Relaxed structures: P21/m HfS3(001) on Fm-3m RbH(110)

4 cells of HfS3(001) on 3 of RbH(110), with [010] along [1-1-2]; the film is strained by +1.7% and +1.3% in the plane and −0.6% along its normal. The learned potential PET-MAD placed the film on the substrate, for up to three pairs of terminations. DFT then relaxed up to 6 Å on each side of the interface, with the rest of the substrate held and the rest of the film rigid, and the same atoms of each slab alone.

The interface (27 H, 24 Hf, 27 Rb and 72 S atoms), relaxed in r2SCAN+rVV10:
150
Lattice="4.2148 5.9607 0 -8.4297 5.9607 0 0 0 57.6" pbc="T T F"
Rb -4.216 5.96 7.106
Rb -0.002 5.96 7.106
Rb 4.213 5.96 7.106
H -4.212 2.979 7.279
H 0.003 2.979 7.279
H -4.212 8.94 7.279
H -6.33 5.958 9.084
H -2.115 5.958 9.084
H 2.1 5.958 9.084
Rb -2.099 2.987 9.2
Rb -6.313 8.947 9.2
Rb -2.099 8.947 9.2
Rb -4.231 5.96 11.28
Rb -0.016 5.96 11.28
Rb 4.199 5.96 11.28
H 0 2.976 11.354
H -4.215 8.937 11.354
H 0 8.937 11.354
Rb -2.107 2.98 13.395
Rb 2.107 2.98 13.395
H -6.322 5.961 13.395
H -2.107 5.961 13.395
H 2.107 5.961 13.395
Rb -2.107 8.941 13.395
Rb 0 0 15.503
H -4.215 2.98 15.503
H 0 2.98 15.503
Rb -4.215 5.961 15.503
Rb 0 5.961 15.503
H -4.215 8.941 15.503
Rb -2.107 2.98 17.61
Rb 2.107 2.98 17.61
H -6.322 5.961 17.61
H -2.107 5.961 17.61
H 2.107 5.961 17.61
Rb -2.107 8.941 17.61
H -0.003 2.989 19.664
Rb -8.421 5.965 19.72
Rb -4.21 5.963 19.726
Rb -0.003 5.963 19.685
H -4.199 8.945 19.673
H -0.003 8.94 19.678
Rb -2.119 2.985 21.802
H 2.128 5.96 21.822
Rb -6.311 8.927 21.77
Rb -2.086 8.97 21.83
H -6.3 5.967 21.905
H -2.129 5.978 21.859
H 0.018 2.972 23.656
Rb 0.02 5.906 23.72
H -4.234 8.988 23.707
H -4.184 2.977 23.771
Rb 4.196 5.952 23.869
Rb -4.185 6.054 23.933
S -2.068 3.13 26.916
S 2.626 4.296 26.892
S -6.277 6.105 26.918
S -1.596 7.261 26.904
S 0.46 1.362 26.997
S -3.767 4.32 26.991
S 0.114 6.073 27.034
S -4.114 9.052 26.989
Hf -1.84 5.193 28.506
Hf -6.037 8.198 28.503
Hf 0.275 8.196 28.512
Hf -3.943 11.154 28.504
S 0.276 3.713 29.395
S -3.939 6.695 29.393
S 2.384 6.695 29.396
S -1.833 9.673 29.394
S -2.884 3.712 30.347
S -7.093 6.692 30.333
S -0.785 6.695 30.338
S -5 9.68 30.344
Hf -0.779 2.223 31.237
Hf -4.994 5.203 31.237
Hf 1.328 5.203 31.237
Hf -2.887 8.184 31.237
S 1.115 3.111 32.775
S -0.569 4.327 32.77
S -3.1 6.092 32.775
S 3.222 6.092 32.775
S -4.784 7.307 32.77
S 1.539 7.307 32.77
S -0.993 9.072 32.775
S -2.676 10.287 32.77
S -0.494 2.028 35.837
S -3.024 3.796 35.824
S -4.709 5.008 35.837
S 1.613 5.008 35.837
S -7.239 6.777 35.824
S -0.917 6.777 35.824
S -2.602 7.989 35.837
S -5.132 9.757 35.824
Hf 1.405 2.909 37.367
Hf -2.81 5.889 37.367
Hf 3.513 5.889 37.367
Hf -0.702 8.87 37.367
S -0.699 4.402 38.262
S -4.914 7.382 38.262
S 1.408 7.382 38.262
S -2.807 10.362 38.262
S 0.353 1.419 39.203
S -3.861 4.399 39.203
S 2.461 4.399 39.203
S -1.754 7.38 39.203
Hf -1.754 2.912 40.1
Hf -5.969 5.893 40.1
Hf 0.353 5.892 40.1
Hf -3.861 8.873 40.1
S 0.14 3.801 41.637
S -1.544 5.016 41.633
S -4.075 6.781 41.637
S 2.247 6.781 41.637
S -5.758 7.996 41.633
S 0.564 7.996 41.633
S -1.968 9.761 41.637
S -3.651 10.977 41.633
S 0.216 1.505 44.686
S -1.469 2.717 44.7
S -3.999 4.486 44.686
S 2.323 4.486 44.686
S -5.684 5.698 44.7
S 0.638 5.698 44.7
S -1.892 7.466 44.686
S -3.577 8.678 44.7
Hf 0.43 3.598 46.23
Hf -3.785 6.579 46.23
Hf 2.538 6.579 46.23
Hf -1.677 9.559 46.23
S -1.676 5.087 47.118
S -5.891 8.067 47.118
S 0.432 8.067 47.118
S -3.783 11.048 47.118
S -0.622 2.107 48.057
S -4.837 5.087 48.057
S 1.485 5.087 48.057
S -2.729 8.068 48.057
Hf -2.732 3.6 48.949
Hf -6.947 6.58 48.949
Hf -0.624 6.58 48.949
Hf -4.839 9.561 48.949
S 1.688 2.715 50.479
S -0.836 4.491 50.49
S -2.527 5.696 50.479
S 3.795 5.696 50.479
S -5.051 7.471 50.49
S 1.271 7.471 50.49
S -0.42 8.676 50.479
S -2.944 10.452 50.49

The strained slab of P21/m HfS3(001) alone (24 Hf and 72 S atoms), relaxed in r2SCAN+rVV10:
96
Lattice="4.2148 5.9607 0 -8.4297 5.9607 0 0 0 38.4" pbc="T T F"
S 0.485 1.335 7.434
S -2.031 3.113 7.43
S -3.73 4.315 7.434
S 2.592 4.315 7.434
S -6.246 6.093 7.43
S 0.076 6.093 7.43
S -1.623 7.295 7.434
S -4.139 9.074 7.43
Hf -1.825 5.203 8.972
Hf -6.04 8.183 8.972
Hf 0.282 8.183 8.972
Hf -3.933 11.164 8.972
S 0.282 3.712 9.867
S -3.933 6.693 9.867
S 2.389 6.693 9.867
S -1.825 9.673 9.867
S -2.879 3.713 10.81
S -7.094 6.693 10.81
S -0.771 6.693 10.81
S -4.986 9.673 10.81
Hf -0.772 2.221 11.705
Hf -4.987 5.201 11.705
Hf 1.335 5.201 11.705
Hf -2.879 8.182 11.705
S 1.122 3.109 13.243
S -0.561 4.325 13.238
S -3.093 6.09 13.243
S 3.229 6.09 13.243
S -4.776 7.305 13.238
S 1.546 7.305 13.238
S -0.985 9.07 13.243
S -2.669 10.285 13.238
S -0.487 2.026 16.305
S -3.017 3.795 16.292
S -4.702 5.006 16.305
S 1.62 5.006 16.305
S -7.232 6.775 16.292
S -0.91 6.775 16.292
S -2.595 7.987 16.305
S -5.125 9.755 16.292
Hf 1.412 2.907 17.835
Hf -2.803 5.887 17.835
Hf 3.52 5.887 17.835
Hf -0.695 8.868 17.835
S -0.692 4.4 18.73
S -4.907 7.38 18.73
S 1.415 7.38 18.73
S -2.8 10.36 18.73
S 0.361 1.417 19.672
S -3.854 4.397 19.672
S 2.468 4.397 19.672
S -1.747 7.378 19.672
Hf -1.747 2.91 20.568
Hf -5.962 5.89 20.568
Hf 0.361 5.89 20.568
Hf -3.854 8.871 20.568
S 0.147 3.799 22.105
S -1.536 5.014 22.101
S -4.068 6.779 22.105
S 2.255 6.779 22.105
S -5.751 7.994 22.101
S 0.571 7.994 22.101
S -1.96 9.759 22.105
S -3.644 10.975 22.101
S 0.223 1.504 25.154
S -1.462 2.715 25.168
S -3.992 4.484 25.154
S 2.33 4.484 25.154
S -5.677 5.696 25.168
S 0.645 5.696 25.168
S -1.885 7.464 25.154
S -3.569 8.676 25.168
Hf 0.437 3.596 26.698
Hf -3.777 6.577 26.698
Hf 2.545 6.577 26.698
Hf -1.67 9.557 26.698
S -1.669 5.085 27.586
S -5.883 8.065 27.586
S 0.439 8.065 27.586
S -3.776 11.046 27.586
S -0.615 2.105 28.525
S -4.83 5.085 28.525
S 1.493 5.085 28.525
S -2.722 8.066 28.525
Hf -2.725 3.598 29.417
Hf -6.94 6.578 29.417
Hf -0.617 6.578 29.417
Hf -4.832 9.559 29.417
S 1.695 2.713 30.947
S -2.52 5.694 30.947
S 3.803 5.694 30.947
S -0.412 8.674 30.947
S -0.829 4.489 30.958
S -5.044 7.47 30.958
S 1.278 7.47 30.958
S -2.937 10.45 30.958
